Relaxed structures: Pnma TiSi(110) on I4/m Hf5Te4(110)

3 cells of TiSi(110) on 4 of Hf5Te4(110), with [1-10] along [001]; the film is strained by +1.4% and +0.8% in the plane and −0.3% along its normal. The learned potential PET-MAD placed the film on the substrate, for up to three pairs of terminations. DFT then relaxed up to 6 Å on each side of the interface, with the rest of the substrate held and the rest of the film rigid, and the same atoms of each slab alone.

The interface (40 Hf, 48 Si, 32 Te and 48 Ti atoms), relaxed in r2SCAN+rVV10:
168
Lattice="-7.5469 0 0 0 -15.0812 0 0 0 40.32" pbc="T T F"
Te -5.662 -9.242 7.047
Te -1.888 -9.242 7.047
Te -3.775 -1.701 7.047
Te -0.001 -1.701 7.047
Hf -5.664 -14.652 7.465
Hf -1.891 -14.652 7.465
Hf -3.777 -7.111 7.465
Hf -0.004 -7.111 7.465
Te -3.774 -12.519 7.766
Te -0.001 -12.519 7.766
Te -5.661 -4.979 7.766
Te -1.887 -4.979 7.766
Hf -3.774 -9.988 9.149
Hf 0 -9.988 9.149
Hf -5.66 -2.447 9.149
Hf -1.887 -2.447 9.149
Hf -5.664 -7.547 9.658
Hf -1.891 -7.547 9.658
Hf -3.777 -0.007 9.658
Hf -0.004 -0.007 9.658
Hf -5.66 -12.655 10.017
Hf -1.887 -12.655 10.017
Hf -3.773 -5.115 10.017
Hf 0 -5.115 10.017
Te -5.66 -10.077 11.369
Te -1.887 -10.077 11.369
Te -3.773 -2.537 11.369
Te 0 -2.537 11.369
Hf -3.773 -7.977 12.036
Hf 0 -7.977 12.036
Hf -5.66 -0.436 12.036
Hf -1.887 -0.436 12.036
Te -3.774 -13.32 12.145
Te 0 -13.32 12.145
Te -5.66 -5.779 12.145
Te -1.887 -5.779 12.145
Te -3.773 -9.302 14.612
Te 0 -9.302 14.612
Te -5.66 -1.761 14.612
Te -1.887 -1.761 14.612
Hf -3.773 -14.645 14.721
Hf 0 -14.645 14.721
Hf -5.66 -7.104 14.721
Hf -1.887 -7.104 14.721
Te -3.785 -4.988 15.293
Te -5.677 -12.542 15.361
Te -1.87 -12.531 15.404
Te -7.528 -4.988 15.369
Hf -5.596 -9.991 16.73
Hf -3.769 -2.442 16.69
Hf -0.051 -2.38 16.696
Hf -1.912 -9.948 16.766
Hf -5.598 -15.072 17.124
Hf -3.755 -7.524 17.124
Hf 0 -7.546 17.109
Hf -1.97 -15.03 17.194
Hf -3.803 -12.523 17.541
Hf -5.591 -5.04 17.544
Hf -1.922 -5.005 17.479
Hf -7.516 -12.664 17.619
Te -7.487 -10.102 18.875
Te -5.701 -2.429 18.88
Te -1.889 -2.45 18.949
Te -3.79 -9.988 19.023
Te -0.029 -5.71 19.47
Hf -0.031 -0.283 19.467
Hf -1.771 -8.007 19.646
Hf -5.71 -7.888 19.616
Te -3.687 -5.773 19.607
Te -5.47 -13.52 19.664
Te -2.007 -13.144 19.749
Hf -2.938 -0.641 20.996
Ti -7.387 -12.203 21.454
Ti -7.524 -2.149 21.692
Si -0.75 -9.542 21.83
Ti -7.414 -7.038 21.868
Si -0.697 -14.777 21.965
Si -0.784 -4.571 22.014
Si -4.966 -2.175 22.094
Si -4.999 -12.133 22.236
Si -4.952 -7.227 22.186
Ti -5.755 -14.624 22.54
Ti -5.783 -9.624 22.73
Ti -5.765 -4.585 22.781
Ti -2.833 -13.396 23.078
Ti -2.813 -3.258 23.132
Ti -2.791 -8.327 23.152
Si -3.502 -10.758 23.336
Si -3.501 -5.736 23.352
Si -3.663 -0.724 23.528
Si -0.322 -13.268 23.742
Si -0.35 -8.324 23.88
Si -0.335 -3.248 23.894
Ti -1.089 -10.861 24.178
Ti -1.084 -5.854 24.242
Ti -1.131 -0.817 24.216
Ti -5.731 -12.13 24.712
Ti -5.734 -7.121 24.694
Ti -5.707 -2.087 24.672
Si -6.491 -14.726 25.066
Si -6.491 -9.73 25.132
Si -6.49 -4.697 25.156
Si -3.232 -12.187 25.325
Si -3.244 -7.153 25.357
Si -3.239 -2.16 25.393
Ti -4.001 -14.62 25.779
Ti -3.992 -9.611 25.765
Ti -3.991 -4.588 25.768
Ti -1.079 -13.358 26.221
Ti -1.095 -8.347 26.287
Ti -1.085 -3.314 26.302
Si -1.846 -10.777 26.647
Si -1.85 -5.742 26.668
Si -1.844 -0.703 26.666
Si -6.139 -13.294 26.955
Si -6.132 -8.259 26.969
Si -6.125 -3.224 26.968
Ti -6.898 -10.856 27.367
Ti -6.898 -5.829 27.367
Ti -6.898 -0.802 27.367
Ti -3.975 -12.13 27.84
Ti -3.975 -7.103 27.84
Ti -3.975 -2.075 27.84
Si -4.727 -14.724 28.25
Si -4.727 -9.697 28.25
Si -4.727 -4.67 28.25
Si -1.496 -12.217 28.525
Si -1.496 -7.19 28.525
Si -1.496 -2.163 28.525
Ti -2.244 -14.641 28.913
Ti -2.244 -9.614 28.913
Ti -2.244 -4.587 28.913
Ti -6.9 -13.371 29.424
Ti -6.9 -8.344 29.424
Ti -6.9 -3.316 29.424
Si -0.108 -10.793 29.824
Si -0.108 -5.766 29.824
Si -0.108 -0.739 29.824
Si -4.42 -13.247 30.06
Si -4.42 -8.22 30.06
Si -4.42 -3.193 30.06
Ti -5.195 -10.846 30.509
Ti -5.195 -5.819 30.509
Ti -5.195 -0.792 30.509
Ti -2.272 -12.118 30.967
Ti -2.272 -7.091 30.967
Ti -2.272 -2.064 30.967
Si -3.026 -14.695 31.328
Si -3.026 -9.668 31.328
Si -3.026 -4.641 31.328
Si -7.388 -12.185 31.844
Si -7.388 -7.158 31.844
Si -7.388 -2.131 31.844
Ti -0.564 -14.644 32.014
Ti -0.564 -9.617 32.014
Ti -0.564 -4.59 32.014
Ti -5.16 -13.381 32.437
Ti -5.16 -8.354 32.437
Ti -5.16 -3.327 32.437
Si -5.957 -10.769 33.074
Si -5.957 -5.742 33.074
Si -5.957 -0.715 33.074
Si -2.657 -13.464 33.317
Si -2.657 -8.437 33.317
Si -2.657 -3.41 33.317
Ti -3.482 -10.948 33.371
Ti -3.482 -5.921 33.371
Ti -3.482 -0.894 33.371

The strained slab of Pnma TiSi(110) alone (48 Si and 48 Ti atoms), relaxed in r2SCAN+rVV10:
96
Lattice="-7.5469 0 0 0 -15.0812 0 0 0 25.6" pbc="T T F"
Ti -7.438 -12.026 7.011
Ti -7.438 -6.999 7.011
Ti -7.438 -1.972 7.011
Si -0.719 -14.532 7.052
Si -0.719 -9.505 7.052
Si -0.719 -4.478 7.052
Si -4.984 -12.237 7.308
Si -4.984 -7.21 7.308
Si -4.984 -2.183 7.308
Ti -5.792 -14.632 7.939
Ti -5.792 -9.604 7.939
Ti -5.792 -4.577 7.939
Ti -2.818 -13.385 8.354
Ti -2.818 -8.358 8.354
Ti -2.818 -3.33 8.354
Si -3.56 -10.807 8.539
Si -3.56 -5.78 8.539
Si -3.56 -0.753 8.539
Si -0.358 -13.318 9.054
Si -0.358 -8.291 9.054
Si -0.358 -3.264 9.054
Ti -1.109 -10.869 9.378
Ti -1.109 -5.842 9.378
Ti -1.109 -0.815 9.378
Ti -5.744 -12.134 9.883
Ti -5.744 -7.107 9.883
Ti -5.744 -2.08 9.883
Si -6.511 -14.741 10.336
Si -6.511 -9.714 10.336
Si -6.511 -4.687 10.336
Si -3.265 -12.185 10.555
Si -3.265 -7.158 10.555
Si -3.265 -2.131 10.555
Ti -4.016 -14.63 10.965
Ti -4.016 -9.603 10.965
Ti -4.016 -4.576 10.965
Ti -1.115 -13.361 11.468
Ti -1.115 -8.334 11.468
Ti -1.115 -3.307 11.468
Si -1.869 -10.762 11.848
Si -1.869 -5.735 11.848
Si -1.869 -0.708 11.848
Si -6.159 -13.277 12.164
Si -6.159 -8.25 12.164
Si -6.159 -3.223 12.164
Ti -6.928 -10.854 12.562
Ti -6.928 -5.827 12.562
Ti -6.928 -0.799 12.562
Ti -4.006 -12.127 13.036
Ti -4.006 -7.1 13.036
Ti -4.006 -2.073 13.036
Si -4.757 -14.721 13.446
Si -4.757 -9.694 13.446
Si -4.757 -4.667 13.446
Si -1.526 -12.215 13.721
Si -1.526 -7.187 13.721
Si -1.526 -2.16 13.721
Ti -2.275 -14.638 14.108
Ti -2.275 -9.611 14.108
Ti -2.275 -4.584 14.108
Ti -6.931 -13.368 14.62
Ti -6.931 -8.341 14.62
Ti -6.931 -3.314 14.62
Si -0.138 -10.79 15.02
Si -0.138 -5.763 15.02
Si -0.138 -0.736 15.02
Si -4.451 -13.244 15.256
Si -4.451 -8.217 15.256
Si -4.451 -3.19 15.256
Ti -5.226 -10.843 15.705
Ti -5.226 -5.816 15.705
Ti -5.226 -0.789 15.705
Ti -2.303 -12.115 16.163
Ti -2.303 -7.088 16.163
Ti -2.303 -2.061 16.163
Si -3.057 -14.692 16.524
Si -3.057 -9.665 16.524
Si -3.057 -4.638 16.524
Si -7.419 -12.182 17.04
Si -7.419 -7.155 17.04
Si -7.419 -2.128 17.04
Ti -0.594 -14.641 17.21
Ti -0.594 -9.614 17.21
Ti -0.594 -4.587 17.21
Ti -5.191 -13.378 17.633
Ti -5.191 -8.351 17.633
Ti -5.191 -3.324 17.633
Si -5.987 -10.767 18.27
Si -5.987 -5.739 18.27
Si -5.987 -0.712 18.27
Si -2.687 -13.461 18.513
Si -2.687 -8.434 18.513
Si -2.687 -3.407 18.513
Ti -3.513 -10.946 18.567
Ti -3.513 -5.919 18.567
Ti -3.513 -0.891 18.567

The interface (40 Hf, 48 Si, 32 Te and 48 Ti atoms), relaxed in r2SCAN+rVV10:
168
Lattice="-7.5469 0 0 0 -15.0812 0 0 0 40.32" pbc="T T F"
Te -5.662 -9.242 6.861
Te -1.888 -9.242 6.861
Te -3.775 -1.701 6.861
Te -0.001 -1.701 6.861
Hf -5.664 -14.652 7.28
Hf -1.891 -14.652 7.28
Hf -3.777 -7.111 7.28
Hf -0.004 -7.111 7.28
Te -3.774 -12.519 7.58
Te -0.001 -12.519 7.58
Te -5.661 -4.979 7.58
Te -1.887 -4.979 7.58
Hf -3.774 -9.988 8.964
Hf 0 -9.988 8.964
Hf -5.66 -2.447 8.964
Hf -1.887 -2.447 8.964
Hf -5.664 -7.547 9.473
Hf -1.891 -7.547 9.473
Hf -3.777 -0.007 9.473
Hf -0.004 -0.007 9.473
Hf -5.66 -12.655 9.832
Hf -1.887 -12.655 9.832
Hf -3.773 -5.115 9.832
Hf 0 -5.115 9.832
Te -5.66 -10.077 11.184
Te -1.887 -10.077 11.184
Te -3.773 -2.537 11.184
Te 0 -2.537 11.184
Hf -3.773 -7.977 11.851
Hf 0 -7.977 11.851
Hf -5.66 -0.436 11.851
Hf -1.887 -0.436 11.851
Te -3.774 -13.32 11.96
Te 0 -13.32 11.96
Te -5.66 -5.779 11.96
Te -1.887 -5.779 11.96
Te -3.773 -9.302 14.427
Te 0 -9.302 14.427
Te -5.66 -1.761 14.427
Te -1.887 -1.761 14.427
Hf -3.773 -14.645 14.536
Hf 0 -14.645 14.536
Hf -5.66 -7.104 14.536
Hf -1.887 -7.104 14.536
Te -5.67 -12.537 15.05
Te -3.764 -4.992 15.105
Te -1.904 -12.53 15.22
Te -7.525 -4.993 15.21
Hf -5.648 -9.989 16.471
Hf -1.848 -9.929 16.608
Hf -3.829 -2.443 16.568
Hf -0.007 -2.404 16.596
Hf -5.638 -15.061 16.947
Hf -3.8 -7.527 16.917
Hf -2 -15.068 16.98
Hf -7.414 -7.544 16.992
Hf -7.429 -12.601 17.299
Hf -3.946 -12.535 17.317
Hf -1.921 -5.101 17.315
Hf -5.554 -5.001 17.352
Te -7.378 -10.086 18.749
Te -3.862 -9.909 18.727
Te -2.021 -2.567 18.774
Te -5.708 -2.427 18.865
Te -1.943 -13.048 19.194
Hf -0.202 -0.394 19.276
Hf -1.668 -8.001 19.36
Te -3.77 -5.977 19.436
Te -7.431 -5.698 19.357
Te -5.709 -13.32 19.528
Hf -3.809 -0.356 19.68
Hf -5.803 -8.042 20.195
Si -2.124 -9.934 21.287
Si -1.795 -15.06 21.356
Si -2.083 -4.842 21.385
Ti -2.486 -2.359 21.656
Ti -2.621 -12.434 21.771
Ti -2.765 -7.387 21.849
Ti -7.298 -11.029 22.139
Ti -7.468 -6.085 22.131
Si -0.46 -8.524 22.184
Ti -7.215 -1.059 22.218
Si -0.391 -13.496 22.417
Si -0.354 -3.495 22.352
Si -4.691 -1.024 22.471
Si -4.763 -11.021 22.567
Si -4.929 -6.053 22.608
Ti -5.526 -13.607 23.177
Ti -5.634 -8.575 23.185
Ti -5.553 -3.581 23.272
Ti -2.639 -14.833 23.689
Ti -2.703 -9.822 23.722
Ti -2.756 -4.825 23.739
Si -3.432 -2.37 24.02
Si -3.476 -12.406 24.089
Si -3.546 -7.414 24.132
Si -0.188 -9.894 24.323
Si -0.212 -4.872 24.348
Si -0.151 -14.922 24.364
Ti -0.983 -7.337 24.691
Ti -0.933 -2.292 24.748
Ti -0.948 -12.334 24.754
Ti -5.561 -11.066 25.183
Ti -5.613 -6.037 25.209
Ti -5.535 -1.016 25.162
Si -6.323 -13.494 25.637
Si -6.357 -8.477 25.632
Si -6.348 -3.447 25.658
Si -3.082 -10.998 25.936
Si -3.1 -5.979 25.943
Si -3.068 -0.955 25.906
Ti -3.838 -13.606 26.33
Ti -3.852 -3.537 26.322
Ti -3.861 -8.58 26.361
Ti -0.922 -14.889 26.802
Ti -0.922 -9.862 26.802
Ti -0.922 -4.835 26.802
Si -1.685 -12.458 27.213
Si -1.685 -7.431 27.213
Si -1.685 -2.404 27.213
Si -5.974 -14.964 27.499
Si -5.974 -9.937 27.499
Si -5.974 -4.91 27.499
Ti -6.725 -12.368 27.908
Ti -6.725 -7.341 27.908
Ti -6.725 -2.314 27.908
Ti -3.828 -11.092 28.357
Ti -3.828 -6.065 28.357
Ti -3.828 -1.038 28.357
Si -4.591 -13.509 28.779
Si -4.591 -8.482 28.779
Si -4.591 -3.455 28.779
Si -1.348 -10.982 29.045
Si -1.348 -5.955 29.045
Si -1.348 -0.928 29.045
Ti -2.122 -13.594 29.506
Ti -2.122 -8.566 29.506
Ti -2.122 -3.539 29.506
Ti -6.739 -14.867 29.949
Ti -6.739 -9.84 29.949
Ti -6.739 -4.813 29.949
Si -7.502 -12.411 30.316
Si -7.502 -7.384 30.316
Si -7.502 -2.357 30.316
Si -4.237 -14.974 30.628
Si -4.237 -9.947 30.628
Si -4.237 -4.92 30.628
Ti -5.026 -12.373 31.039
Ti -5.026 -7.346 31.039
Ti -5.026 -2.319 31.039
Ti -2.13 -11.134 31.436
Ti -2.13 -6.107 31.436
Ti -2.13 -1.08 31.436
Si -2.894 -13.616 32.093
Si -2.894 -8.589 32.093
Si -2.894 -3.562 32.093
Ti -0.345 -13.636 32.434
Si -7.289 -11.083 32.361
Ti -0.345 -8.609 32.434
Si -7.289 -6.056 32.361
Ti -0.345 -3.582 32.434
Si -7.289 -1.029 32.361
Ti -5.148 -14.876 32.939
Ti -5.148 -9.849 32.939
Ti -5.148 -4.822 32.939
Si -5.747 -12.387 33.55
Si -5.747 -7.36 33.55
Si -5.747 -2.333 33.55

The strained slab of Pnma TiSi(110) alone (48 Si and 48 Ti atoms), relaxed in r2SCAN+rVV10:
96
Lattice="-7.5469 0 0 0 -15.0812 0 0 0 25.6" pbc="T T F"
Si -1.981 -14.916 6.585
Si -1.981 -9.889 6.585
Si -1.981 -4.862 6.585
Ti -2.609 -12.348 7.191
Ti -2.609 -7.32 7.191
Ti -2.609 -2.293 7.191
Ti -7.404 -11.12 7.689
Ti -7.404 -6.093 7.689
Ti -7.404 -1.066 7.689
Si -0.456 -13.58 7.752
Si -0.456 -8.553 7.752
Si -0.456 -3.526 7.752
Si -4.863 -11.067 8.049
Si -4.863 -6.04 8.049
Si -4.863 -1.013 8.049
Ti -5.634 -13.615 8.694
Ti -5.634 -8.588 8.694
Ti -5.634 -3.561 8.694
Ti -2.725 -14.869 9.075
Ti -2.725 -9.841 9.075
Ti -2.725 -4.814 9.075
Si -3.513 -12.443 9.506
Si -3.513 -7.416 9.506
Si -3.513 -2.389 9.506
Si -0.239 -14.915 9.812
Si -0.239 -9.888 9.812
Si -0.239 -4.861 9.812
Ti -1 -12.346 10.178
Ti -1 -7.319 10.178
Ti -1 -2.292 10.178
Ti -5.617 -11.076 10.642
Ti -5.617 -6.048 10.642
Ti -5.617 -1.021 10.642
Si -6.396 -13.5 11.107
Si -6.396 -8.473 11.107
Si -6.396 -3.446 11.107
Si -3.123 -10.996 11.352
Si -3.123 -5.969 11.352
Si -3.123 -0.942 11.352
Ti -3.898 -13.598 11.773
Ti -3.898 -8.571 11.773
Ti -3.898 -3.544 11.773
Ti -0.974 -14.887 12.25
Ti -0.974 -9.86 12.25
Ti -0.974 -4.833 12.25
Si -1.736 -12.455 12.661
Si -1.736 -7.428 12.661
Si -1.736 -2.401 12.661
Si -6.026 -14.962 12.947
Si -6.026 -9.935 12.947
Si -6.026 -4.908 12.947
Ti -6.777 -12.365 13.356
Ti -6.777 -7.338 13.356
Ti -6.777 -2.311 13.356
Ti -3.88 -11.089 13.805
Ti -3.88 -6.062 13.805
Ti -3.88 -1.035 13.805
Si -4.643 -13.507 14.227
Si -4.643 -8.48 14.227
Si -4.643 -3.453 14.227
Si -1.4 -10.98 14.493
Si -1.4 -5.952 14.493
Si -1.4 -0.925 14.493
Ti -2.174 -13.591 14.954
Ti -2.174 -8.564 14.954
Ti -2.174 -3.537 14.954
Ti -6.791 -14.864 15.397
Ti -6.791 -9.837 15.397
Ti -6.791 -4.81 15.397
Si -0.006 -12.408 15.764
Si -0.006 -7.381 15.764
Si -0.006 -2.354 15.764
Si -4.289 -14.971 16.076
Si -4.289 -9.944 16.076
Si -4.289 -4.917 16.076
Ti -5.077 -12.37 16.487
Ti -5.077 -7.343 16.487
Ti -5.077 -2.316 16.487
Ti -2.181 -11.131 16.884
Ti -2.181 -6.104 16.884
Ti -2.181 -1.077 16.884
Si -2.945 -13.613 17.541
Si -2.945 -8.586 17.541
Si -2.945 -3.559 17.541
Si -7.341 -11.08 17.809
Si -7.341 -6.053 17.809
Si -7.341 -1.026 17.809
Ti -0.397 -13.633 17.882
Ti -0.397 -8.606 17.882
Ti -0.397 -3.579 17.882
Ti -5.199 -14.873 18.387
Ti -5.199 -9.846 18.387
Ti -5.199 -4.819 18.387
Si -5.799 -12.384 18.998
Si -5.799 -7.357 18.998
Si -5.799 -2.33 18.998
